Relaxed point defects in Hf3SiO8 (P-43m)

Each is one defect in a periodic cell, named by the atoms that it adds and removes. Nearby atoms may have rearranged, and its site needn't be the most stable one. Unless it was free, the lattice is the bulk crystal's, which may come from another functional.

One interstitial Na atom (Hf24NaO64Si8, charge -1), loosely relaxed in r2SCAN:
97
Lattice="9.997 0 0 0 9.997 0 0 0 9.997" pbc="T T T"
O 0.833 0.924 1.037
O 5.991 1.008 0.96
O 4.165 3.988 0.977
O 8.955 4.03 0.955
O 0.828 6.01 0.975
O 6.034 5.968 0.955
O 9.001 8.991 0.962
O 4.162 9.076 1.043
O 3.384 1.536 1.482
O 8.436 1.508 1.528
O 6.538 3.467 1.548
O 8.453 6.53 1.548
O 1.61 8.461 1.483
O 6.556 8.488 1.528
O 1.415 3.501 1.566
O 3.577 6.498 1.565
Hf 4.98 2.479 2.45
Hf 2.499 4.998 2.409
Hf 0.017 7.516 2.448
Hf 9.978 2.447 2.509
Hf 7.497 4.998 2.512
Hf 5.015 7.547 2.508
Hf 7.498 9.995 2.525
Hf 2.501 9.995 2.629
O 3.479 3.475 3.425
O 1.516 6.519 3.424
O 1.52 1.539 3.53
O 6.507 1.522 3.487
O 8.481 3.463 3.477
O 6.511 6.532 3.477
O 3.477 8.456 3.533
O 8.486 8.472 3.487
O 4.035 0.94 3.997
O 9.027 0.961 4.03
O 5.979 4.045 4.027
O 9.011 5.949 4.026
O 5.966 9.034 4.031
O 0.962 9.054 3.999
O 0.966 4.01 4.078
O 4.028 5.983 4.076
Si 9.995 -0.001 4.996
Hf 7.495 2.516 4.995
Hf 2.496 2.61 4.996
Si 5.004 4.997 4.996
Si 9.987 4.998 4.996
Hf 2.497 7.385 4.996
Hf 7.495 7.48 4.996
Si 4.999 9.996 4.996
O 4.028 4.011 5.916
O 0.964 5.987 5.915
O 0.961 0.943 5.992
O 5.964 0.962 5.961
O 9.012 4.046 5.967
O 5.979 5.95 5.966
O 9.027 9.035 5.962
O 4.035 9.056 5.995
O 3.474 1.54 6.461
O 8.484 1.523 6.505
O 6.511 3.464 6.515
O 8.479 6.534 6.515
O 1.52 8.458 6.462
O 6.506 8.474 6.505
O 1.516 3.478 6.569
O 3.478 6.521 6.568
Hf 2.499 -0.001 7.363
Hf 7.496 0 7.467
Hf 5.014 2.448 7.482
Hf 0.016 2.48 7.542
Hf 7.495 4.999 7.48
Hf 4.979 7.516 7.542
Hf 9.978 7.548 7.482
Hf 2.499 4.998 7.583
O 3.579 3.499 8.428
O 8.453 3.467 8.445
O 1.415 6.496 8.427
O 6.537 6.53 8.445
O 1.609 1.535 8.509
O 6.555 1.508 8.464
O 3.384 8.461 8.511
O 8.435 8.488 8.464
O 4.161 0.921 8.952
O 9 1.006 9.03
O 0.829 3.986 9.018
O 6.036 4.03 9.039
O 4.165 6.01 9.017
O 8.956 5.967 9.038
O 5.989 8.989 9.032
O 0.832 9.073 8.953
Si 5.095 0 9.995
Si 9.895 0 9.994
Hf 7.495 2.523 9.994
Hf 2.497 2.822 9.995
Si 5.078 4.998 9.995
Si 9.912 4.998 9.994
Hf 2.496 7.172 9.993
Hf 7.496 7.473 9.994
Na 2.497 9.995 9.995

One interstitial Na atom (Hf24NaO64Si8, charge -3), loosely relaxed in r2SCAN:
97
Lattice="9.997 0 0 0 9.997 0 0 0 9.997" pbc="T T T"
Na 2.504 0.013 0.014
Si 5.068 5.003 0.003
Si 9.952 5.004 0.003
Hf 2.514 7.233 0.004
Hf 7.511 7.477 0.003
O 0.818 0.991 0.982
O 5.999 0.986 0.982
O 4.174 3.986 0.984
O 8.983 4.036 0.955
O 0.847 6.018 0.989
O 6.032 5.967 0.961
O 4.187 9.007 0.976
O 9.005 9.015 0.983
O 3.392 1.521 1.52
O 8.434 1.52 1.517
O 6.551 3.474 1.545
O 8.466 6.527 1.547
O 1.624 8.481 1.529
O 6.575 8.482 1.522
O 1.442 3.517 1.561
O 3.575 6.486 1.561
Hf 7.509 0.001 2.529
Hf 4.979 2.462 2.46
Hf 9.984 2.476 2.471
Hf 2.511 5.001 2.471
Hf 7.51 4.999 2.518
Hf 0.043 7.53 2.473
Hf 5.035 7.512 2.481
Hf 2.512 9.996 2.789
O 3.485 3.443 3.441
O 6.551 1.548 3.471
O 1.442 1.563 3.513
O 8.492 3.475 3.473
O 6.536 6.528 3.478
O 1.547 6.559 3.451
O 3.588 8.44 3.516
O 8.469 8.455 3.473
O 4.176 0.986 3.983
O 8.983 0.957 4.034
O 0.976 4.048 4.046
O 6.005 4.049 4.047
O 4.061 5.955 4.037
O 9.034 5.962 4.041
O 0.847 9.017 3.989
O 6.041 9.049 4.04
Si 5.069 0.005 5.001
Si 9.951 0.006 5.002
Hf 2.51 2.473 4.998
Hf 7.508 2.52 4.996
Si 0.024 5.005 5.002
Si 5.008 5.002 5.001
Hf 2.512 7.543 5.005
Hf 7.509 7.491 5.001
O 0.847 0.992 6.015
O 6.033 0.964 5.964
O 4.061 4.039 5.955
O 9.032 4.044 5.959
O 0.962 5.968 5.966
O 5.988 5.966 5.964
O 4.177 9.022 6.021
O 8.983 9.049 5.967
O 8.466 1.55 6.524
O 3.575 1.563 6.484
O 6.536 3.481 6.527
O 8.483 6.529 6.526
O 1.442 8.45 6.492
O 6.554 8.46 6.529
O 1.545 3.453 6.556
O 3.478 6.557 6.556
Hf 2.515 0.006 7.23
Hf 7.51 0.007 7.474
Hf 0.042 2.475 7.527
Hf 5.033 2.484 7.51
Hf 2.511 5.006 7.541
Hf 7.51 5.004 7.488
Hf 4.984 7.532 7.529
Hf 9.987 7.52 7.518
O 3.585 3.517 8.44
O 1.443 6.495 8.447
O 1.623 1.53 8.476
O 6.572 1.525 8.479
O 8.469 3.476 8.453
O 6.553 6.531 8.458
O 3.399 8.477 8.474
O 8.444 8.484 8.481
O 4.185 0.979 9.005
O 9.003 0.983 9.01
O 0.848 3.992 9.014
O 6.04 4.042 9.046
O 4.177 6.023 9.018
O 8.984 5.969 9.046
O 0.832 9.019 9.019
O 6.011 9.018 9.015
Si 5.099 -0.001 9.993
Si 9.906 0.002 9.996
Hf 7.508 2.531 9.995
Hf 2.509 2.787 9.995

One interstitial Na atom (Hf24NaO64Si8, charge -2, atomic moments summing to 0.8 μB), loosely relaxed in r2SCAN:
97
Lattice="9.997 0 0 0 9.997 0 0 0 9.997" pbc="T T T"
O 0.828 0.929 1.029
O 5.993 1.011 0.952
O 4.166 3.991 0.976
O 8.953 4.03 0.951
O 0.828 6.002 0.975
O 6.036 5.966 0.952
O 8.997 8.988 0.952
O 4.167 9.071 1.033
O 3.384 1.544 1.475
O 8.431 1.51 1.527
O 6.538 3.465 1.55
O 1.612 8.453 1.47
O 6.561 8.486 1.525
O 1.414 3.498 1.566
O 3.577 6.496 1.565
O 8.453 6.531 1.55
Hf 4.974 2.469 2.449
Hf 2.497 4.996 2.415
Hf 0.023 7.529 2.445
Hf 9.978 2.439 2.506
Hf 7.496 4.998 2.513
Hf 5.014 7.555 2.502
Hf 7.497 9.995 2.528
Hf 2.498 9.995 2.637
O 3.476 3.471 3.424
O 1.517 6.523 3.423
O 1.508 1.547 3.529
O 6.511 1.527 3.487
O 8.48 3.461 3.476
O 6.509 6.535 3.475
O 3.487 8.446 3.529
O 8.481 8.468 3.487
O 4.051 0.961 4.011
O 9.025 0.963 4.036
O 5.982 4.048 4.03
O 9.006 5.947 4.032
O 0.946 9.032 4.015
O 5.969 9.032 4.037
O 0.964 4.012 4.077
O 4.027 5.981 4.076
Si 5.001 0 4.997
Si 9.993 -0.001 4.997
Hf 7.496 2.512 4.996
Hf 2.498 2.587 4.996
Si 5.002 4.997 4.996
Si 9.988 4.998 4.996
Hf 2.496 7.406 4.994
Hf 7.495 7.482 4.995
O 4.03 4.013 5.916
O 0.964 5.984 5.914
O 0.944 0.962 5.984
O 5.967 0.964 5.959
O 9.01 4.047 5.963
O 5.981 5.948 5.962
O 4.051 9.037 5.984
O 9.024 9.034 5.958
O 3.485 1.549 6.466
O 8.481 1.528 6.507
O 6.512 3.462 6.517
O 8.479 6.536 6.517
O 1.512 8.45 6.465
O 6.512 8.471 6.506
O 1.519 3.473 6.568
O 3.476 6.525 6.567
Hf 2.499 0 7.357
Hf 7.497 0 7.465
Hf 5.014 2.442 7.486
Hf 0.023 2.471 7.545
Hf 7.496 4.998 7.479
Hf 4.974 7.526 7.542
Hf 9.977 7.556 7.483
Hf 2.498 4.999 7.576
O 3.58 3.502 8.428
O 8.454 3.467 8.443
O 1.412 6.496 8.425
O 6.537 6.53 8.441
O 1.611 1.543 8.519
O 6.559 1.511 8.466
O 3.384 8.452 8.519
O 8.431 8.486 8.466
O 4.165 0.928 8.96
O 8.998 1.009 9.037
O 0.828 3.99 9.018
O 6.037 4.031 9.04
O 4.167 6.009 9.019
O 8.953 5.966 9.042
O 5.993 8.988 9.036
O 0.829 9.069 8.959
Si 5.096 0 9.994
Si 9.896 0 9.993
Hf 7.497 2.524 9.995
Hf 2.498 2.825 9.995
Si 5.078 4.999 9.994
Si 9.912 4.997 9.994
Hf 2.496 7.169 9.993
Hf 7.496 7.47 9.994
Na 2.498 9.996 9.996

One interstitial Na atom (Hf48NaO128Si16, charge +1), relaxed in r2SCAN:
193
Lattice="9.997 9.997 0 9.997 0 -9.997 0 9.997 -9.997" pbc="T T T"
O 14.019 14.022 -19.053
O 10.839 10.977 -19.013
O 15.965 15.957 -19.026
O 18.976 19.01 -19.01
Hf 12.49 15.008 -17.468
Hf 17.495 14.995 -17.489
Hf 12.496 9.997 -17.324
O 8.484 8.471 -16.517
O 11.503 11.545 -16.489
O 13.48 13.46 -16.531
O 16.512 16.516 -16.516
O 10.974 9.057 -15.968
O 14.019 10.937 -15.968
O 9.025 10.965 -15.972
O 10.972 14.037 -15.954
O 15.962 14.026 -15.964
O 14.015 15.955 -15.954
O 19.029 15.964 -15.964
O 15.965 19.027 -15.957
Si 9.987 10.011 -14.989
Hf 12.49 12.523 -14.983
Hf 17.495 12.502 -14.996
Si 15.002 14.995 -14.995
Si 19.989 14.996 -14.995
Hf 12.491 17.468 -15.008
Hf 17.496 17.489 -14.996
O 10.978 5.958 -14.036
O 9.028 9.03 -14.033
O 14.029 9.032 -14.021
O 5.971 10.964 -14.018
O 10.965 10.962 -14.02
O 15.965 10.964 -14.033
O 9.024 14.03 -14.029
O 14.015 14.036 -14.036
O 19.029 14.027 -14.026
O 10.972 15.954 -14.035
O 15.962 15.964 -14.026
O 14.019 19.053 -14.022
O 8.482 6.519 -13.475
O 6.513 8.471 -13.475
O 11.52 8.469 -13.482
O 8.484 11.517 -13.483
O 13.473 11.525 -13.482
O 11.509 13.47 -13.469
O 16.511 13.475 -13.475
O 13.48 16.53 -13.46
Hf 4.993 7.515 -12.48
Hf 10.006 7.495 -12.499
Hf 15 7.506 -12.488
Hf 7.521 9.988 -12.506
Hf 12.497 9.997 -12.498
Hf 17.472 10.006 -12.506
Hf 5.025 12.48 -12.48
Hf 9.994 12.488 -12.488
Hf 14.987 12.499 -12.499
Hf 12.49 14.984 -12.522
Hf 17.495 14.996 -12.502
O 8.484 3.478 -11.523
O 6.513 6.52 -11.523
O 11.52 6.512 -11.525
O 3.408 8.497 -11.497
O 8.495 8.47 -11.524
O 13.467 8.472 -11.521
O 6.573 11.517 -11.517
O 11.526 11.522 -11.521
O 16.498 11.524 -11.524
O 8.484 13.483 -11.517
O 13.473 13.483 -11.525
O 11.504 16.49 -11.543
O 9.028 5.961 -10.964
O 14.029 5.973 -10.961
O 6.016 9.013 -10.981
O 10.979 9.028 -10.966
O 15.943 9.029 -10.965
O 4.154 10.977 -10.976
O 9.05 10.965 -10.965
O 14.014 10.966 -10.965
O 18.975 10.982 -10.98
O 5.971 14.018 -10.964
O 10.965 14.021 -10.962
O 15.965 14.033 -10.964
O 9.025 15.972 -10.964
O 10.839 19.016 -10.979
O 10.974 4.026 -10.937
O 14.02 15.968 -10.937
Hf 12.497 2.67 -9.998
Si 5.009 4.992 -9.983
Si 9.987 5.004 -9.983
Hf 7.521 7.488 -10.006
Hf 12.497 7.495 -9.997
Hf 17.473 7.488 -9.989
Na 2.495 9.997 -9.996
Si 5.115 9.996 -9.997
Si 10.016 9.997 -9.997
Si 14.977 9.997 -9.997
Si 19.875 9.997 -9.997
Hf 7.52 12.506 -9.989
Hf 12.497 12.498 -9.997
Hf 17.472 12.506 -10.006
Si 9.988 14.99 -10.01
Hf 12.499 17.325 -9.997
O 10.974 15.968 -9.056
O 9.025 4.022 -9.029
O 5.971 5.975 -9.029
O 10.965 5.973 -9.031
O 4.154 9.015 -9.019
O 9.05 9.029 -9.029
O 14.014 9.028 -9.028
O 6.015 10.98 -9.012
O 10.979 10.966 -9.027
O 15.943 10.965 -9.029
O 9.028 14.033 -9.03
O 14.029 14.021 -9.031
O 8.422 1.52 -8.476
O 6.512 3.486 -8.476
O 8.484 6.511 -8.476
O 13.473 6.511 -8.469
O 1.591 8.497 -8.498
O 6.573 8.477 -8.477
O 11.526 8.472 -8.472
O 16.498 8.47 -8.47
O 3.407 11.495 -8.497
O 8.495 11.524 -8.47
O 13.467 11.521 -8.472
O 6.512 13.474 -8.471
O 11.52 13.482 -8.469
O 8.484 16.516 -8.471
O 11.503 3.504 -8.45
O 3.493 6.492 -8.449
Hf 9.971 2.483 -7.514
Hf 2.506 4.986 -7.471
Hf 7.498 4.998 -7.492
Hf 0.007 7.515 -7.516
Hf 5.025 7.514 -7.514
Hf 9.994 7.506 -7.506
Hf 14.987 7.495 -7.495
Hf 7.52 10.005 -7.489
Hf 12.497 9.997 -7.495
Hf 17.472 9.988 -7.488
Hf 4.992 12.478 -7.515
Hf 10.006 12.499 -7.496
Hf 15 12.488 -7.506
O 6.512 1.52 -6.51
O 3.488 3.473 -6.524
O 8.473 3.473 -6.524
O 1.517 6.534 -6.534
O 6.523 6.524 -6.524
O 11.509 6.524 -6.524
O 3.493 8.45 -6.493
O 8.484 8.476 -6.511
O 13.473 8.469 -6.511
O 6.512 11.523 -6.519
O 11.52 11.525 -6.511
O 8.482 13.475 -6.519
O 5.973 4.033 -5.963
O 4.025 5.958 -5.957
O 9.024 5.964 -5.963
O 5.971 9.029 -5.976
O 10.965 9.032 -5.973
O 9.028 10.964 -5.961
O 14.028 10.962 -5.972
O 10.979 14.036 -5.958
Si 5.009 0.014 -5.004
Hf 2.506 2.525 -5.011
Hf 7.498 2.506 -4.999
Si 5.004 4.998 -4.998
Si 9.993 4.999 -4.998
Hf 2.507 7.471 -4.986
Hf 7.498 7.491 -4.999
Si 5.009 9.983 -4.993
Si 9.987 9.983 -5.004
O 4.025 4.039 -4.039
O 5.973 5.964 -4.032
O 9.025 9.029 -4.021
O 10.974 10.937 -4.025
O 3.493 1.547 -3.504
O 1.517 3.463 -3.463
O 6.523 3.472 -3.472
O 3.488 6.524 -3.472
O 8.473 6.524 -3.472
O 11.503 8.45 -3.505
O 6.512 8.476 -3.486
O 8.483 11.523 -3.477
Hf 12.496 9.997 -2.669
Hf 0.006 2.483 -2.483
Hf 2.506 5.011 -2.526
Hf 7.498 4.998 -2.506
Hf 9.971 7.514 -2.483
O 1.59 1.501 -1.5
O 3.493 3.505 -1.547
O 6.512 6.51 -1.52
O 8.423 8.477 -1.52
Si 5.009 5.004 -0.014

One interstitial Na atom (Hf48NaO128Si16, atomic moments summing to 0.8 μB), relaxed in r2SCAN:
193
Lattice="9.997 9.997 0 9.997 0 -9.997 0 9.997 -9.997" pbc="T T T"
Hf 17.476 17.483 -19.984
O 10.829 10.98 -19.013
O 14.025 14.041 -19.037
O 15.968 15.963 -19.025
O 18.969 19.013 -19.013
Hf 12.491 15.006 -17.47
Hf 17.495 14.995 -17.487
Hf 17.476 19.984 -17.483
Hf 12.496 9.997 -17.317
O 8.481 8.468 -16.518
O 11.494 11.551 -16.48
O 13.478 13.46 -16.53
O 16.509 16.517 -16.517
O 9.02 10.958 -15.966
O 10.979 14.041 -15.95
O 15.969 14.029 -15.96
O 14.017 15.954 -15.954
O 19.021 15.961 -15.961
O 15.968 19.026 -15.962
O 10.966 9.039 -15.949
O 14.027 10.956 -15.95
Si 9.986 10.006 -14.985
Hf 12.491 12.52 -14.986
Hf 17.494 12.505 -14.996
Si 15.005 14.995 -14.995
Si 19.985 14.996 -14.995
Hf 12.492 17.47 -15.006
Hf 17.495 17.486 -14.996
O 10.975 5.958 -14.036
O 9.025 9.029 -14.027
O 14.033 9.037 -14.013
O 5.976 10.958 -14.024
O 10.96 10.957 -14.013
O 15.968 10.965 -14.027
O 9.023 14.031 -14.031
O 14.017 14.036 -14.036
O 19.022 14.03 -14.029
O 10.979 15.95 -14.041
O 15.968 15.961 -14.029
O 14.026 19.037 -14.039
O 8.483 6.52 -13.473
O 6.514 8.467 -13.473
O 11.521 8.467 -13.476
O 8.482 11.519 -13.482
O 13.471 11.527 -13.476
O 11.509 13.466 -13.466
O 16.509 13.474 -13.474
O 13.479 16.53 -13.461
Hf 4.981 7.524 -12.47
Hf 10.006 7.496 -12.498
Hf 14.999 7.508 -12.486
Hf 7.516 9.986 -12.508
Hf 12.496 9.997 -12.499
Hf 17.475 10.008 -12.509
Hf 5.02 12.472 -12.473
Hf 9.994 12.485 -12.486
Hf 14.987 12.498 -12.498
Hf 12.491 14.985 -12.522
Hf 17.495 14.996 -12.505
O 8.481 3.477 -11.526
O 6.514 6.52 -11.526
O 11.522 6.517 -11.526
O 3.4 8.501 -11.493
O 8.495 8.471 -11.522
O 13.467 8.475 -11.519
O 6.578 11.517 -11.517
O 11.526 11.519 -11.519
O 16.497 11.523 -11.523
O 8.483 13.482 -11.518
O 13.471 13.477 -11.526
O 11.496 16.48 -11.55
O 10.966 4.042 -10.953
O 9.025 5.966 -10.965
O 14.032 5.981 -10.957
O 6.021 9.014 -10.979
O 10.979 9.028 -10.965
O 15.94 9.03 -10.965
O 4.162 10.977 -10.978
O 9.053 10.964 -10.965
O 14.013 10.966 -10.965
O 18.97 10.98 -10.979
O 5.976 14.025 -10.957
O 10.961 14.013 -10.957
O 15.967 14.028 -10.965
O 9.02 15.966 -10.958
O 14.026 15.952 -10.953
O 10.83 19.014 -10.98
Hf 12.498 2.676 -9.997
Si 5.009 4.988 -9.987
Si 9.986 5.009 -9.987
Hf 7.517 7.485 -10.008
Hf 12.497 7.496 -9.997
Na 2.494 9.997 -9.996
Si 5.114 9.996 -9.997
Si 10.016 9.997 -9.997
Si 14.976 9.997 -9.997
Si 19.875 9.998 -9.998
Hf 7.516 12.508 -9.987
Hf 12.496 12.499 -9.997
Hf 17.475 12.509 -10.008
Si 9.986 14.985 -10.006
Hf 12.496 17.318 -9.997
O 9.02 4.028 -9.035
O 5.976 5.969 -9.035
O 10.961 5.98 -9.036
O 4.163 9.014 -9.017
O 9.053 9.028 -9.029
O 14.013 9.029 -9.029
O 6.021 10.977 -9.016
O 10.979 10.965 -9.028
O 15.939 10.966 -9.029
O 9.025 14.028 -9.028
O 14.032 14.014 -9.036
O 10.968 15.949 -9.04
O 8.416 1.521 -8.476
O 6.512 3.486 -8.475
O 8.483 6.511 -8.475
O 13.472 6.517 -8.467
O 1.597 8.501 -8.502
O 6.578 8.476 -8.477
O 11.526 8.474 -8.474
O 16.498 8.471 -8.471
O 3.4 11.492 -8.502
O 8.494 11.522 -8.471
O 13.466 11.52 -8.474
O 6.514 13.472 -8.468
O 11.521 13.476 -8.467
O 8.481 16.518 -8.468
O 11.495 3.514 -8.445
O 3.5 6.483 -8.444
Hf 9.976 2.475 -7.522
Hf 2.504 4.988 -7.473
Hf 7.498 4.998 -7.491
Hf 0.018 7.525 -7.524
Hf 5.02 7.522 -7.522
Hf 9.994 7.508 -7.508
Hf 14.987 7.496 -7.496
Hf 7.516 10.007 -7.486
Hf 12.496 9.997 -7.495
Hf 4.981 12.468 -7.525
Hf 10.005 12.498 -7.496
Hf 14.999 12.486 -7.508
O 6.512 1.522 -6.511
O 3.487 3.469 -6.528
O 8.475 3.47 -6.527
O 1.517 6.534 -6.533
O 6.521 6.527 -6.527
O 11.509 6.528 -6.528
O 3.502 8.444 -6.483
O 8.483 8.475 -6.511
O 13.472 8.467 -6.517
O 6.515 11.526 -6.521
O 11.521 11.527 -6.517
O 8.483 13.474 -6.52
O 5.973 4.034 -5.962
O 4.017 5.953 -5.953
O 9.023 5.963 -5.962
O 5.976 9.036 -5.969
O 10.96 9.036 -5.98
O 9.025 10.965 -5.966
O 14.032 10.958 -5.98
O 10.976 14.037 -5.957
Si 5.01 0.009 -5.008
Hf 2.504 2.524 -5.01
Hf 7.498 2.506 -4.999
Si 5 4.998 -4.998
Si 9.996 4.998 -4.998
Hf 2.505 7.474 -4.989
Hf 7.498 7.491 -4.999
Si 5.01 9.988 -4.988
Si 9.986 9.988 -5.009
O 4.017 4.043 -4.044
O 5.973 5.962 -4.034
O 9.02 9.036 -4.028
O 10.966 10.954 -4.042
O 3.5 1.553 -3.514
O 1.517 3.464 -3.464
O 6.52 3.47 -3.47
O 3.487 6.528 -3.469
O 8.475 6.527 -3.47
O 11.496 8.444 -3.514
O 6.513 8.475 -3.486
O 8.482 11.527 -3.476
Hf 12.496 9.997 -2.675
Hf 0.017 2.474 -2.474
Hf 2.504 5.01 -2.525
Hf 7.498 4.998 -2.506
Hf 9.976 7.522 -2.476
O 3.501 3.515 -1.553
O 1.597 1.497 -1.497
O 6.513 6.512 -1.521
O 8.417 8.477 -1.521
Si 5.01 5.009 -0.009
